Relaxed point defects in RuVB2O6 (R-3)

Each is one defect in a periodic cell, named by the atoms that it adds and removes. Nearby atoms may have rearranged, and its site needn't be the most stable one. Unless it was free, the lattice is the bulk crystal's, which may come from another functional.

One O vacancy (B26O77Ru13V13, net moment 13 μB), relaxed in r2SCAN:
129
Lattice="-2.3229 9.3877 4.843 9.2914 -2.6822 4.843 6.9686 6.7055 -4.843" pbc="T T T"
V 9.302 5.337 -2.439
V 4.648 5.379 -2.416
V 6.976 9.403 -2.43
B 4.641 2.687 -1.205
O 3.977 3.895 -1.222
O 8.62 3.879 -1.215
O 6.264 5.543 -1.22
O 10.911 5.524 -1.211
O 3.725 6.718 -1.222
B 6.989 6.714 -1.217
O 8.364 6.666 -1.227
B 11.618 6.704 -1.207
O 6.341 7.937 -1.224
O 8.579 9.509 -1.228
O 4.196 9.695 -1.148
B 4.863 10.907 -1.022
Ru 6.769 11.904 -0.157
Ru 2.321 4.023 -0.008
Ru 6.973 4.03 0.005
Ru 11.615 4.031 0.008
Ru 9.299 8.032 0.003
Ru 4.687 8.07 0.013
O 2.993 0.133 1.221
O 0.942 1.35 1.223
B 2.318 1.335 1.211
B 6.97 1.343 1.209
O 5.592 1.365 1.217
O 10.238 1.365 1.219
O 3.024 2.52 1.214
O 7.682 2.523 1.223
O 12.322 2.526 1.225
O 0.658 4.15 1.209
O 5.313 4.158 1.222
O 9.975 4.169 1.235
O 14.607 4.169 1.222
O 3.262 5.384 1.209
B 4.64 5.36 1.21
O 7.931 5.393 1.224
B 9.312 5.38 1.229
O 12.575 5.418 1.234
B 13.95 5.378 1.211
O 0.7 6.54 1.21
O 5.348 6.538 1.225
O 14.663 6.558 1.214
O 2.995 8.182 1.231
O 7.638 8.157 1.218
O 12.288 8.203 1.229
B 2.325 9.381 1.215
B 6.954 9.351 1.208
O 10.224 9.415 1.221
B 11.599 9.398 1.205
O 7.611 10.548 1.162
O 3.029 10.569 1.227
O 5.265 12.178 1.239
O 9.932 12.2 1.194
O 3.251 13.445 1.229
B 4.628 13.402 1.218
O 7.893 13.425 1.246
O 5.351 14.571 1.204
O 10.022 6.559 1.25
O 5.576 9.353 1.28
V 4.643 2.681 2.418
V 9.298 2.687 2.423
V 2.306 6.692 2.42
V 6.97 6.696 2.427
V 4.623 10.715 2.446
V 9.263 10.746 2.395
V 11.684 6.749 2.451
O 8.578 -1.183 3.617
O 6.027 -0.02 3.619
B 9.289 -0.003 3.628
O 10.667 -0.028 3.618
O 3.983 1.205 3.627
O 8.625 1.205 3.621
O 6.257 2.844 3.622
O 10.923 2.867 3.626
B 2.297 4.005 3.616
O 3.673 4.002 3.611
B 6.968 4.024 3.632
O 8.346 4.001 3.623
B 11.637 4.049 3.641
O 1.577 5.174 3.573
O 6.298 5.227 3.623
O 10.982 5.261 3.638
O -0.74 6.829 3.58
O 3.926 6.855 3.614
O 8.597 6.868 3.625
B -0.012 8.008 3.635
O 1.363 7.986 3.637
B 4.64 8.033 3.637
O 6.018 8.008 3.637
B 9.305 8.05 3.625
O 10.689 8.027 3.629
O -0.672 9.219 3.618
O 3.972 9.24 3.639
O 8.626 9.249 3.602
O 13.31 9.326 3.64
O 1.61 10.891 3.622
O 6.256 10.88 3.617
O 10.899 10.891 3.607
O 8.342 12.035 3.633
O 3.695 12.053 3.638
B 6.964 12.063 3.632
B 11.6 12.073 3.623
O 12.979 12.059 3.611
O 10.931 13.279 3.621
Ru 6.969 1.346 4.84
Ru 4.626 5.366 4.834
Ru 9.298 5.369 4.838
Ru 2.316 9.379 4.846
Ru 6.971 9.383 4.84
Ru 11.622 9.4 4.842
Ru 13.934 13.404 4.838
O 5.332 3.876 6.043
O 7.626 5.497 6.042
B 2.282 6.705 6.047
B 6.96 6.704 6.043
B 9.293 10.729 6.049
O 7.908 2.689 6.078
B 9.284 2.678 6.055
O 5.583 6.727 6.059
O 10.238 6.723 6.068
O 3.025 7.879 6.054
O 7.676 7.881 6.062
O 5.317 9.526 6.059
O 9.958 9.521 6.054
V 6.942 4.037 7.243
V 4.636 8.046 7.255
V 9.29 8.036 7.264
